Relaxed point defects in Y3Si6N11 (P4bm)

Each is one defect in a periodic cell, named by the atoms that it adds and removes. Nearby atoms may have rearranged, and its site needn't be the most stable one. Unless it was free, the lattice is the bulk crystal's, which may come from another functional.

N in place of one Y atom (N45Si24Y11, charge -1, atomic moments summing to 0.7 μB), loosely relaxed in r2SCAN:
80
Lattice="0 0 9.7004 9.8998 0 0 0 9.8998 0" pbc="T T T"
Y 9.894 0.01 0.004
Y 1.761 3.093 0.042
Y 4.962 4.944 0.005
Y 8.045 6.71 0.041
Y 3.148 8.095 0.072
Si 8.681 3.73 0.232
Si 3.822 1.166 0.275
Si 1.156 6.103 0.253
Si 6.119 8.77 0.275
N 9.889 4.936 0.424
N 4.748 9.696 0.538
N 2.187 0.818 0.897
N 9.305 2.266 0.882
N 4.061 2.768 0.906
N 7.218 4.355 0.882
N 2.727 5.722 0.913
N 5.77 7.135 0.897
N 0.774 7.673 0.913
N 7.72 9.01 0.906
Si 2.067 0.802 2.612
Si 9.14 2.066 2.572
Si 4.15 2.903 2.607
Si 7.018 4.189 2.572
Si 2.888 5.743 2.626
Si 5.754 7.014 2.612
Si 0.795 7.835 2.627
Si 7.854 9.098 2.607
N 8.151 0.775 3.184
N 0.794 1.789 3.237
N 5.726 3.201 3.183
N 3.157 4.178 3.236
N 6.743 5.742 3.238
N 4.174 6.749 3.202
N 9.13 8.105 3.236
N 1.802 9.121 3.202
N 3.445 1.518 3.416
N 8.383 3.431 3.371
N 1.531 6.478 3.434
N 6.47 8.392 3.416
Y 6.775 1.823 4.739
Y 0.012 0.004 4.756
Y 1.809 3.137 4.816
Y 4.957 4.96 4.757
Y 8.089 6.758 4.816
Y 3.148 8.095 4.83
Si 8.742 3.79 5.039
Si 3.776 1.173 5.093
Si 1.193 6.14 5.118
Si 6.125 8.724 5.093
N 0.015 4.962 5.209
N 4.947 9.895 5.229
N 9.167 2.25 5.702
N 4.173 2.728 5.741
N 7.201 4.216 5.702
N 7.68 9.121 5.742
N 2.229 0.766 5.763
N 2.744 5.731 5.771
N 5.718 7.177 5.764
N 0.783 7.691 5.771
Si 9.104 2.157 7.419
Si 7.109 4.153 7.418
Si 2.068 0.738 7.484
Si 4.214 2.81 7.457
Si 2.917 5.747 7.491
Si 5.69 7.017 7.484
Si 0.799 7.865 7.491
Si 7.761 9.163 7.458
N 7.764 1.029 7.862
N 5.98 2.812 7.86
N 0.698 1.655 8.043
N 6.606 5.646 8.044
N 3.371 4.181 8.057
N 4.128 6.804 8.094
N 9.132 8.319 8.057
N 1.855 9.076 8.095
N 6.438 1.488 8.245
N 8.534 3.583 8.177
N 1.461 6.409 8.245
N 3.436 1.497 8.276
N 6.449 8.384 8.276

N in place of one Y atom (N45Si24Y11, charge -3, atomic moments summing to 0.7 μB), loosely relaxed in r2SCAN:
80
Lattice="0 0 9.7004 9.8998 0 0 0 9.8998 0" pbc="T T T"
Y 1.669 2.941 0.01
Y 8.298 6.956 0.02
Si 3.824 1.187 0.265
Si 8.695 3.787 0.264
Si 1.237 6.06 0.26
Si 6.111 8.681 0.273
N 0.006 4.937 0.361
N 4.928 9.845 0.384
N 2.316 0.751 0.912
N 9.153 2.284 0.901
N 4.225 2.73 0.93
N 7.137 4.133 0.923
N 2.786 5.703 0.931
N 5.761 7.125 0.928
N 0.793 7.569 0.916
N 7.605 9.153 0.922
Si 2.083 0.765 2.589
Si 9.137 2.043 2.581
Si 4.184 2.881 2.642
Si 7.019 4.13 2.635
Si 2.919 5.729 2.641
Si 5.772 6.988 2.636
Si 0.801 7.818 2.59
Si 7.858 9.118 2.596
N 8.149 0.772 3.231
N 0.818 1.787 3.191
N 3.174 4.155 3.25
N 6.767 5.709 3.241
N 9.124 8.079 3.188
N 1.811 9.092 3.202
N 5.74 3.161 3.27
N 4.199 6.726 3.251
N 3.457 1.5 3.423
N 8.419 3.432 3.407
N 1.537 6.449 3.426
N 6.493 8.364 3.429
Y 0.024 9.881 4.728
Y 4.976 4.937 4.796
Y 6.803 1.769 4.929
Y 1.81 3.082 4.86
Y 8.13 6.76 4.855
Y 3.128 8.106 4.882
Si 3.798 1.164 5.101
Si 8.744 3.773 5.079
Si 1.215 6.115 5.106
Si 6.14 8.685 5.103
N 0.041 4.931 5.25
N 4.926 9.832 5.225
N 2.237 0.781 5.725
N 9.177 2.229 5.721
N 0.796 7.666 5.731
N 7.71 9.068 5.735
N 4.194 2.712 5.782
N 7.211 4.188 5.766
N 2.771 5.752 5.78
N 5.777 7.135 5.784
N 6.777 1.263 7.315
Si 9.213 2.093 7.438
Si 2.108 0.766 7.466
Si 4.143 2.931 7.504
Si 7.046 4.212 7.489
Si 2.922 5.725 7.506
Si 5.809 6.981 7.511
Si 0.856 7.856 7.468
Si 7.904 9.017 7.454
N 8.062 0.812 7.858
N 0.868 1.831 7.944
N 2.002 9.041 7.886
N 9.164 8.056 7.966
N 5.673 3.381 8.094
N 3.061 4.137 8.084
N 6.909 5.791 8.093
N 4.239 6.677 8.097
N 3.486 1.512 8.273
N 8.391 3.401 8.261
N 1.554 6.466 8.28
N 6.506 8.388 8.28
Y 6.814 1.711 9.605
Y 4.974 4.966 9.657
Y 3.006 8.201 9.694

N in place of one Y atom (N45Si24Y11, charge -5, atomic moments summing to 0.6 μB), loosely relaxed in r2SCAN:
80
Lattice="0 0 9.7004 9.8998 0 0 0 9.8998 0" pbc="T T T"
Si 4.642 1.443 0.026
Si 6.395 9.59 0.027
Si 7.653 2.701 0.05
Y 1.658 3.008 0.108
Y 7.958 6.608 0.108
Y 3.273 8.212 0.08
Si 1.26 6.209 0.276
N 0.062 5.014 0.394
N 4.763 9.711 0.569
N 1.884 0.808 0.901
N 9.037 2.044 0.864
N 4.043 2.812 0.913
N 6.994 4.085 0.864
N 5.751 6.834 0.899
N 7.764 8.99 0.913
N 2.798 5.829 0.951
N 0.885 7.748 0.951
Si 1.967 0.804 2.554
Si 9.056 1.986 2.556
Si 4.096 2.903 2.606
Si 6.937 4.104 2.555
Si 2.931 5.778 2.645
Si 5.753 6.916 2.553
Si 0.831 7.879 2.645
Si 7.854 9.045 2.606
N 3.114 4.192 3.232
N 6.759 5.665 3.247
N 9.144 8.062 3.23
N 8.091 0.714 3.265
N 0.715 1.808 3.25
N 5.665 3.141 3.265
N 8.332 3.381 3.341
N 4.202 6.74 3.29
N 1.792 9.151 3.29
N 3.357 1.527 3.38
N 1.56 6.508 3.438
N 6.478 8.305 3.38
Y 6.79 1.839 4.788
Y 4.943 4.943 4.817
Y 8.048 6.714 4.849
Y 9.895 9.891 4.817
Y 1.766 3.097 4.851
Y 3.157 8.106 4.88
Si 3.774 1.194 5.038
Si 8.748 3.796 4.984
Si 6.147 8.722 5.038
N 5.065 0.113 5.133
N 0.025 4.974 5.145
Si 1.206 6.154 5.102
N 9.214 2.295 5.668
N 4.041 2.776 5.681
N 7.247 4.265 5.668
N 7.728 8.988 5.681
N 2.304 0.681 5.774
N 2.745 5.765 5.781
N 5.634 7.251 5.774
N 0.819 7.693 5.781
Si 9.236 2.087 7.388
Si 4.072 3.016 7.394
Si 7.039 4.284 7.388
Si 7.969 9.018 7.394
Si 2.195 0.808 7.522
Si 2.891 5.748 7.509
Si 5.76 7.142 7.522
Si 0.801 7.839 7.51
N 8.595 0.599 7.766
N 5.553 3.64 7.766
N 0.966 1.963 7.926
N 6.912 5.912 7.929
N 2.975 4.156 8.072
N 4.186 6.759 8.07
N 9.108 7.92 8.071
N 1.811 9.134 8.072
N 3.687 1.505 8.197
N 8.254 3.301 8.176
N 6.458 8.633 8.198
N 1.52 6.467 8.278
N 6.418 1.467 9.545
Y 4.898 4.947 9.631
Y 0.002 9.846 9.633

N in place of one Si atom (N45Si23Y12, charge +1), loosely relaxed in r2SCAN:
80
Lattice="0 0 9.7004 9.8998 0 0 0 9.8998 0" pbc="T T T"
Y 1.789 3.175 0.007
Si 8.711 3.776 0.237
Si 1.16 6.152 0.243
Si 6.118 8.719 0.248
Si 3.749 1.176 0.37
N 9.844 5.006 0.411
N 4.906 9.869 0.46
N 9.186 2.226 0.86
N 4.145 2.763 0.905
N 7.128 4.076 0.881
N 2.716 5.726 0.887
N 5.761 7.137 0.865
N 0.835 7.743 0.86
N 7.684 9.13 0.868
N 2.14 0.88 1.15
Si 0.862 7.992 2.548
N 2.034 0.846 2.64
Si 9.165 2.008 2.556
Si 4.074 2.911 2.604
Si 6.997 4.086 2.6
Si 2.899 5.773 2.601
Si 5.79 6.966 2.581
Si 7.872 9.117 2.584
N 1.916 9.351 3.125
N 8.128 0.788 3.177
N 0.906 1.66 3.182
N 5.666 3.122 3.225
N 3.079 4.183 3.211
N 6.779 5.679 3.179
N 4.221 6.71 3.18
N 9.198 8.184 3.179
N 3.26 1.48 3.344
N 8.42 3.379 3.375
N 1.61 6.665 3.408
N 6.526 8.34 3.38
Y 8.114 6.778 4.748
Y 0.037 0.009 4.791
Y 6.778 1.783 4.805
Y 4.946 4.938 4.755
Y 3.21 8.08 4.797
Y 1.792 3.16 4.887
Si 6.137 8.721 5.046
N 4.944 0.007 5.109
Si 3.699 1.126 5.069
Si 8.738 3.787 5.05
N 9.885 5.021 5.118
Si 1.19 6.192 5.061
N 9.229 2.263 5.723
N 4.093 2.681 5.739
N 7.174 4.129 5.714
N 2.717 5.709 5.725
N 5.699 7.186 5.716
N 0.824 7.737 5.749
N 7.672 9.146 5.716
N 2.197 0.722 5.788
Si 9.135 2.084 7.449
Si 7.002 4.148 7.43
Si 2.863 5.72 7.445
Si 5.721 7.018 7.436
Si 7.821 9.125 7.437
Si 2.054 0.772 7.506
Si 4.12 2.85 7.476
Si 0.79 7.849 7.472
N 8.106 0.807 8.004
N 5.714 3.139 8.014
N 3.129 4.145 8.042
N 6.725 5.729 8.01
N 4.149 6.723 8.026
N 9.097 8.116 8.021
N 0.789 1.794 8.081
N 1.779 9.117 8.124
N 8.387 3.452 8.242
N 1.487 6.445 8.245
N 6.429 8.411 8.24
N 3.399 1.487 8.364
Y 9.878 0.009 9.601
Y 6.747 1.798 9.621
Y 4.945 4.933 9.579
Y 8.079 6.758 9.606
Y 3.178 8.045 9.653

N in place of one Si atom (N45Si23Y12, charge -1), loosely relaxed in r2SCAN:
80
Lattice="0 0 9.7004 9.8998 0 0 0 9.8998 0" pbc="T T T"
Y 6.739 1.814 0.041
Y 1.985 3.165 0.022
Si 8.761 3.766 0.164
Y 2.858 7.797 0.153
Si 3.807 1.131 0.265
Si 6.111 8.721 0.266
N 5.09 0.112 0.472
N 2.255 0.767 0.919
N 9.221 2.302 0.908
N 4.218 2.718 0.899
N 7.313 4.293 0.907
N 2.947 5.637 0.892
N 5.71 7.184 0.92
N 0.661 7.896 0.902
N 7.699 9.11 0.897
Si 2.094 0.774 2.63
Si 9.156 2.096 2.618
Si 4.191 2.89 2.615
Si 7.071 4.211 2.618
Si 2.913 5.704 2.567
Si 5.728 7.03 2.628
Si 0.758 7.859 2.575
Si 7.849 9.117 2.617
N 8.127 0.816 3.162
N 0.818 1.795 3.222
N 5.787 3.177 3.159
N 6.751 5.762 3.236
N 1.806 9.11 3.245
N 3.18 4.143 3.256
N 4.165 6.74 3.253
N 9.102 8.122 3.275
N 3.478 1.503 3.415
N 8.436 3.473 3.417
N 1.496 6.436 3.35
N 6.449 8.419 3.411
Y 0.012 0.013 4.744
Y 4.96 4.959 4.748
Y 6.767 1.806 4.811
Y 3.145 8.083 4.833
Y 1.834 3.149 4.855
Y 8.087 6.789 4.863
Si 1.166 6.131 5.035
Si 3.778 1.171 5.102
Si 8.723 3.781 5.115
Si 6.109 8.729 5.095
N 9.871 4.985 5.28
N 4.923 9.879 5.26
N 9.129 2.219 5.744
N 4.232 2.709 5.748
N 7.151 4.149 5.745
N 2.696 5.702 5.732
N 0.781 7.696 5.69
N 7.644 9.187 5.74
N 2.221 0.801 5.759
N 5.718 7.178 5.758
Si 2.88 5.65 7.441
Si 0.746 7.905 7.384
Si 2.079 0.753 7.481
Si 9.117 2.049 7.464
Si 4.2 2.84 7.469
Si 6.994 4.176 7.465
Si 5.695 7.015 7.48
Si 7.775 9.18 7.457
N 3.154 4.096 8.001
N 6.744 5.76 8.04
N 4.091 6.704 8.039
N 9.097 8.212 7.97
N 1.83 9.046 8.028
N 8.04 0.839 8.07
N 0.788 1.747 8.059
N 5.747 3.16 8.091
N 1.307 6.334 8.135
N 8.397 3.456 8.215
N 3.474 1.462 8.27
N 6.425 8.405 8.267
N 0.287 5.857 8.879
Y 0.029 0.009 9.639
N 0.339 4.76 9.55
Y 4.963 4.994 9.644
Y 8.229 6.928 9.662

N in place of one Si atom (N45Si23Y12, charge -3), loosely relaxed in r2SCAN:
80
Lattice="0 0 9.7004 9.8998 0 0 0 9.8998 0" pbc="T T T"
Y 6.769 1.796 0.057
Y 1.934 3.545 0.077
Y 8.268 6.896 0.084
Si 8.757 3.826 0.157
N 9.786 5.192 0.176
Si 3.753 1.155 0.255
Si 6.085 8.751 0.269
N 5.096 0.175 0.516
N 2.207 0.811 0.916
N 9.143 2.29 0.897
N 4.148 2.753 0.89
N 7.231 4.217 0.897
N 5.832 7.175 0.93
N 0.545 7.991 0.923
N 7.679 9.188 0.894
N 3.208 5.514 1.016
Si 2.065 0.807 2.609
Si 9.138 2.1 2.602
Si 4.16 2.907 2.607
Si 7.039 4.189 2.602
Si 3.003 5.712 2.641
Si 5.764 7.026 2.63
Si 0.738 7.905 2.575
Si 7.846 9.133 2.608
N 8.133 0.814 3.188
N 0.799 1.834 3.228
N 5.756 3.172 3.167
N 6.769 5.745 3.24
N 3.18 4.144 3.336
N 1.537 6.483 3.306
N 4.219 6.77 3.308
N 9.085 8.124 3.288
N 1.769 9.152 3.258
N 3.459 1.509 3.405
N 8.393 3.451 3.409
N 6.467 8.418 3.416
Y 0.003 0.03 4.754
Y 6.762 1.812 4.816
Y 4.99 4.96 4.773
Y 3.111 8.107 4.82
Y 1.842 3.142 4.894
Y 8.109 6.797 4.886
Si 1.179 6.124 4.979
Si 3.774 1.159 5.083
Si 8.726 3.772 5.086
Si 6.113 8.719 5.093
N 0.015 4.94 5.185
N 4.882 9.828 5.224
N 2.739 5.72 5.621
N 0.732 7.665 5.646
N 2.217 0.803 5.746
N 9.111 2.215 5.735
N 4.279 2.67 5.74
N 7.172 4.166 5.74
N 7.628 9.226 5.745
N 5.794 7.161 5.764
Si 2.873 5.643 7.32
Si 0.677 7.808 7.359
Si 2.06 0.76 7.479
Si 9.135 2.055 7.46
Si 4.208 2.805 7.464
Si 7.021 4.175 7.464
Si 5.716 7.009 7.486
Si 7.764 9.148 7.47
N 3.146 4.082 7.913
N 1.293 6.226 7.932
N 9.015 8.071 7.942
N 0.814 1.815 8.031
N 6.768 5.756 8.046
N 4.11 6.65 7.97
N 1.694 9.055 7.97
N 8.106 0.803 8.071
N 5.767 3.139 8.066
N 3.504 1.405 8.229
N 8.417 3.45 8.199
N 6.362 8.448 8.251
N 1.124 5.594 9.293
Y 0.047 0.071 9.616
Y 5.047 4.972 9.615
Y 2.494 7.416 9.692

N in place of one Si atom (N45Si23Y12, charge -5), loosely relaxed in r2SCAN:
80
Lattice="0 0 9.7004 9.8998 0 0 0 9.8998 0" pbc="T T T"
Y 6.696 1.67 0.096
Si 3.738 1.173 0.218
Si 8.583 3.717 0.339
Si 6.094 8.664 0.273
N 4.984 0.013 0.417
N 9.577 5.003 0.579
N 2.952 5.687 0.849
N 2.254 0.808 0.937
N 4.363 2.658 0.875
N 6.983 3.982 0.949
N 5.83 7.078 0.911
N 7.639 9.147 0.944
N 8.943 2.134 0.964
N 0.914 8.251 1.104
Si 2.969 5.733 2.526
Si 2.073 0.777 2.612
Si 9.076 2.006 2.649
Si 4.208 2.854 2.566
Si 5.804 6.953 2.615
Si 7.86 9.08 2.637
Si 6.99 4.095 2.653
Si 0.823 7.913 2.727
N 3.22 4.148 3.15
N 0.761 1.755 3.22
N 6.782 5.676 3.25
N 4.229 6.715 3.23
N 8.109 0.739 3.289
N 5.739 3.097 3.293
N 1.563 6.448 3.325
N 9.129 8.096 3.322
N 3.443 1.52 3.394
N 8.379 3.387 3.446
N 6.469 8.361 3.402
N 1.842 9.156 3.378
Y 1.896 3.162 4.749
Y 5.014 4.903 4.737
Y 0.049 0.026 4.843
Y 3.182 8.007 4.846
Y 6.784 1.772 4.936
Si 1.242 6.077 5.003
Si 3.755 1.148 5.063
Si 8.749 3.748 5.104
Y 8.215 6.816 5.053
Si 6.104 8.704 5.057
N 0.069 4.891 5.188
N 4.806 9.756 5.201
N 2.818 5.588 5.552
N 2.178 0.955 5.725
N 4.295 2.654 5.706
N 5.874 7.138 5.745
N 0.904 7.62 5.659
N 7.541 9.349 5.718
N 9.093 2.198 5.789
N 7.22 4.18 5.774
Si 3.003 5.714 7.253
Si 2.022 0.875 7.448
Si 4.255 2.773 7.432
N 8.848 7.652 7.409
Si 7.825 9.05 7.405
Si 9.164 2.048 7.515
Si 7.01 4.076 7.485
Si 5.754 6.994 7.461
Si 0.678 7.694 7.451
N 4.118 6.87 7.84
N 3.432 4.199 7.898
N 1.543 9.189 7.851
N 5.854 2.904 7.982
N 1.537 6.225 7.956
N 8.307 0.643 8.075
N 0.867 2.001 8.069
N 6.591 5.615 8.065
N 3.513 1.395 8.18
N 8.396 3.405 8.293
N 6.452 8.38 8.265
Y 1.523 4.306 9.37
Y 2.647 7.731 9.503
Y 4.972 4.885 9.64
Y 8.242 6.722 9.596
N 0.229 7.799 9.629
Y 0.133 0.177 9.699

N in place of one Si atom (N45Si23Y12, charge -2, atomic moments summing to 0.7 μB), loosely relaxed in r2SCAN:
80
Lattice="0 0 9.7004 9.8998 0 0 0 9.8998 0" pbc="T T T"
Y 6.773 1.787 0.028
N 9.756 5.213 0.004
Y 8.231 6.909 0.072
Y 2.787 7.756 0.105
Si 8.716 3.817 0.162
Si 3.766 1.168 0.26
Si 6.093 8.745 0.26
N 5.054 0.127 0.468
N 2.227 0.785 0.919
N 9.176 2.319 0.904
N 4.168 2.753 0.896
N 7.224 4.232 0.912
N 2.973 5.607 0.905
N 5.764 7.189 0.923
N 0.657 7.951 0.907
N 7.672 9.177 0.903
Si 2.072 0.793 2.622
Si 9.141 2.107 2.613
Si 4.163 2.906 2.613
Si 7.035 4.194 2.618
Si 2.923 5.716 2.571
Si 5.74 7.034 2.629
Si 0.757 7.885 2.572
Si 7.84 9.14 2.617
N 8.121 0.826 3.186
N 0.799 1.809 3.231
N 5.753 3.178 3.184
N 6.753 5.758 3.231
N 3.168 4.159 3.278
N 1.507 6.469 3.348
N 4.176 6.758 3.25
N 9.092 8.129 3.263
N 1.79 9.134 3.264
N 3.46 1.51 3.41
N 8.407 3.47 3.417
N 6.458 8.42 3.418
Y 0.008 0.012 4.758
Y 6.756 1.82 4.825
Y 4.96 4.969 4.755
Y 3.128 8.094 4.827
Y 1.836 3.143 4.864
Y 8.106 6.787 4.867
Si 1.185 6.124 5.029
Si 3.777 1.164 5.091
Si 8.73 3.774 5.107
Si 6.124 8.726 5.102
N 0.034 4.926 5.247
N 4.931 9.876 5.246
N 9.102 2.206 5.741
N 4.233 2.698 5.738
N 7.172 4.179 5.742
N 2.744 5.736 5.692
N 0.741 7.654 5.717
N 7.662 9.175 5.749
N 2.228 0.777 5.754
N 5.762 7.169 5.76
Si 2.933 5.713 7.399
Si 0.712 7.802 7.438
Si 2.065 0.754 7.479
Si 9.129 2.044 7.463
Si 4.223 2.832 7.457
Si 7.007 4.164 7.465
Si 5.721 7.023 7.486
Si 7.799 9.13 7.472
N 0.812 1.8 8.035
N 3.267 4.158 7.966
N 4.115 6.775 8.017
N 9.049 8.074 7.996
N 1.746 9.049 8.014
N 8.124 0.782 8.077
N 5.787 3.091 8.056
N 6.721 5.737 8.059
N 8.391 3.423 8.215
N 1.416 6.306 8.18
N 3.466 1.471 8.254
N 6.41 8.431 8.26
N 0.825 5.149 8.749
Y 0.045 0.034 9.637
Y 4.979 4.982 9.631
Y 1.94 3.376 9.668

N in place of one Si atom (N45Si23Y12, charge -4, atomic moments summing to 0.7 μB), loosely relaxed in r2SCAN:
80
Lattice="0 0 9.7004 9.8998 0 0 0 9.8998 0" pbc="T T T"
Y 0.081 0.215 0.011
Y 6.681 1.692 0.076
N 0.371 7.689 0.118
Si 3.725 1.157 0.224
Si 8.584 3.743 0.322
Si 6.106 8.669 0.255
N 4.989 0.008 0.41
N 9.558 5.046 0.556
N 2.963 5.696 0.834
N 2.243 0.73 0.942
N 8.961 2.159 0.947
N 4.327 2.648 0.879
N 6.98 3.978 0.938
N 5.845 7.084 0.897
N 7.685 9.12 0.916
N 1.017 8.183 1.185
Si 2.973 5.734 2.51
Si 2.074 0.767 2.628
Si 9.075 2.016 2.638
Si 4.195 2.855 2.569
Si 6.988 4.101 2.642
Si 5.806 6.955 2.604
Si 7.864 9.084 2.628
Si 0.842 7.923 2.824
N 3.205 4.148 3.142
N 0.757 1.751 3.209
N 6.793 5.683 3.241
N 4.233 6.711 3.22
N 8.094 0.751 3.259
N 5.731 3.11 3.284
N 1.566 6.435 3.322
N 9.129 8.109 3.323
N 3.433 1.523 3.404
N 8.375 3.39 3.435
N 6.473 8.367 3.384
N 1.851 9.169 3.434
Y 5.007 4.903 4.731
Y 0.036 0.048 4.844
Y 1.891 3.158 4.75
Y 6.768 1.777 4.917
Y 3.211 7.987 4.858
Si 1.242 6.065 4.99
Y 8.187 6.801 5.005
Si 6.12 8.71 5.046
Si 3.748 1.138 5.075
Si 8.742 3.746 5.096
N 0.05 4.904 5.183
N 4.821 9.76 5.198
N 2.811 5.582 5.547
N 0.89 7.621 5.621
N 4.283 2.647 5.713
N 5.88 7.14 5.728
N 7.563 9.337 5.716
N 2.171 0.937 5.751
N 9.101 2.204 5.788
N 7.208 4.168 5.766
Si 2.985 5.713 7.248
Si 4.23 2.772 7.439
Si 5.758 6.994 7.443
Si 0.711 7.688 7.362
Si 7.831 9.064 7.405
Si 2.002 0.86 7.471
Si 9.153 2.057 7.514
Si 7.002 4.081 7.477
N 8.901 7.712 7.499
N 4.122 6.859 7.812
N 3.389 4.193 7.897
N 1.521 6.243 7.936
N 1.501 9.168 7.894
N 5.828 2.933 7.993
N 8.288 0.661 8.082
N 0.842 1.974 8.103
N 6.609 5.627 8.057
N 3.496 1.382 8.19
N 6.457 8.379 8.248
N 8.391 3.418 8.283
Y 1.52 4.339 9.377
Y 2.708 7.753 9.48
Y 4.963 4.881 9.625
Y 8.21 6.733 9.584

Y in place of one N atom (N43Si24Y13, charge +2), loosely relaxed in r2SCAN:
80
Lattice="0 0 9.7004 9.8998 0 0 0 9.8998 0" pbc="T T T"
Si 5.997 8.516 0.245
Si 3.921 1.358 0.278
Si 8.744 3.759 0.255
Si 1.177 6.149 0.259
N 0.015 4.951 0.428
N 2.423 0.625 0.923
N 9.163 2.189 0.876
N 3.896 3.004 0.896
N 7.185 4.115 0.895
N 2.745 5.789 0.872
N 6.069 6.869 0.886
N 0.782 7.73 0.871
N 7.531 9.226 0.857
Si 7.87 9.131 2.548
Y 4.53 9.55 2.476
Si 2 0.857 2.587
Si 9.094 2.06 2.593
Si 4.108 3.035 2.593
Si 7.005 4.107 2.605
Si 2.933 5.853 2.586
Si 5.856 6.877 2.578
Si 0.843 7.896 2.593
N 5.715 3.096 3.149
N 4.196 6.982 3.06
N 8.106 0.783 3.198
N 0.775 1.844 3.192
N 9.155 8.159 3.168
N 1.915 9.156 3.217
N 3.218 4.317 3.295
N 6.744 5.643 3.319
N 6.481 8.37 3.323
N 3.42 1.587 3.356
N 8.371 3.405 3.41
N 1.551 6.53 3.397
Y 9.889 0.033 4.776
Y 6.78 1.835 4.832
Y 4.989 4.924 4.821
Y 8.166 6.763 4.847
Y 1.786 3.209 4.879
N 4.888 9.85 4.897
Si 1.16 6.131 5.042
Y 3.089 8.049 5.04
Si 6.127 8.689 5.039
Si 3.758 1.216 5.062
Si 8.729 3.761 5.077
N 9.887 4.96 5.184
N 2.24 0.813 5.74
N 9.215 2.234 5.733
N 4.266 2.699 5.731
N 7.173 4.094 5.749
N 2.701 5.739 5.728
N 5.673 7.177 5.697
N 0.687 7.661 5.708
N 7.627 9.15 5.723
Si 2.85 5.699 7.445
Si 5.718 7.005 7.418
Si 0.705 7.805 7.424
Si 2.087 0.805 7.464
Si 9.167 2.081 7.451
Si 4.201 2.855 7.455
Si 7.03 4.145 7.465
Si 7.78 9.118 7.454
N 1.723 9.108 7.933
N 8.153 0.789 7.999
N 3.119 4.107 7.971
N 6.765 5.75 7.971
N 4.146 6.702 7.999
N 9.044 8.091 8.026
N 0.829 1.797 8.08
N 5.749 3.16 8.086
N 3.541 1.429 8.239
N 1.47 6.449 8.24
N 6.34 8.442 8.202
N 8.429 3.448 8.256
Y 3.029 8.121 9.469
Y 9.879 9.885 9.545
Y 6.859 1.737 9.637
Y 4.961 4.94 9.578
Y 8.139 6.665 9.626
Y 1.783 3.226 9.658

Y in place of one N atom (N43Si24Y13, charge +4), loosely relaxed in r2SCAN:
80
Lattice="0 0 9.7004 9.8998 0 0 0 9.8998 0" pbc="T T T"
Si 3.792 1.147 0.243
Si 8.736 3.745 0.206
Si 1.201 6.149 0.192
Si 6.134 8.7 0.255
N 4.942 9.86 0.453
N 0.04 4.93 0.559
N 2.176 0.792 0.825
N 4.169 2.732 0.83
N 2.762 5.77 0.839
N 0.792 7.695 0.842
N 9.272 2.23 0.877
N 7.175 4.076 0.86
N 5.769 7.122 0.88
N 7.7 9.115 0.879
Si 2.021 0.77 2.536
Si 3.005 5.81 2.54
Si 9.16 1.882 2.566
Si 4.095 2.885 2.558
Si 6.975 4.094 2.573
Si 5.785 6.977 2.596
Si 0.76 7.85 2.557
Si 7.857 9.028 2.595
Y 0.631 4.36 2.765
N 3.012 4.164 3.07
N 8.16 0.696 3.222
N 5.688 3.115 3.187
N 6.748 5.665 3.187
N 4.204 6.772 3.212
N 9.097 7.986 3.18
N 1.7 9.147 3.202
N 3.354 1.504 3.308
N 8.451 3.378 3.336
N 1.517 6.438 3.32
N 6.49 8.338 3.408
Y 4.938 4.922 4.749
Y 6.701 1.73 4.826
Y 8.012 6.746 4.841
Y 9.869 9.796 4.828
Y 3.199 8.149 4.852
Si 3.712 1.205 4.984
N 0.105 4.843 5.033
N 4.917 0.019 5.123
Si 8.719 3.705 5.065
Si 1.22 6.146 5.059
Si 6.101 8.726 5.067
N 2.213 0.738 5.707
N 9.182 2.196 5.72
N 4.182 2.703 5.715
N 7.211 4.176 5.706
N 2.734 5.715 5.731
N 5.676 7.181 5.734
N 0.743 7.643 5.711
N 7.642 9.157 5.738
Y 1.766 3.24 5.94
Si 2.134 0.678 7.427
Si 9.128 2.04 7.443
Si 4.267 2.802 7.434
Si 7.069 4.172 7.433
Si 2.904 5.733 7.447
Si 0.762 7.782 7.434
Si 5.73 7.013 7.451
Si 7.814 9.122 7.456
N 0.883 1.836 7.886
N 3.107 4.069 7.877
N 5.806 3.142 8.029
N 6.761 5.737 8.014
N 9.1 8.105 8.011
N 1.801 9.038 8.024
N 8.144 0.792 8.066
N 4.168 6.688 8.069
N 3.502 1.435 8.225
N 8.506 3.493 8.204
N 1.437 6.347 8.189
N 6.437 8.401 8.254
Y 1.872 3.062 9.54
Y 5.011 4.932 9.585
Y 8.085 6.782 9.627
Y 0.013 9.841 9.565
Y 6.728 1.752 9.685
Y 3.206 8.092 9.667
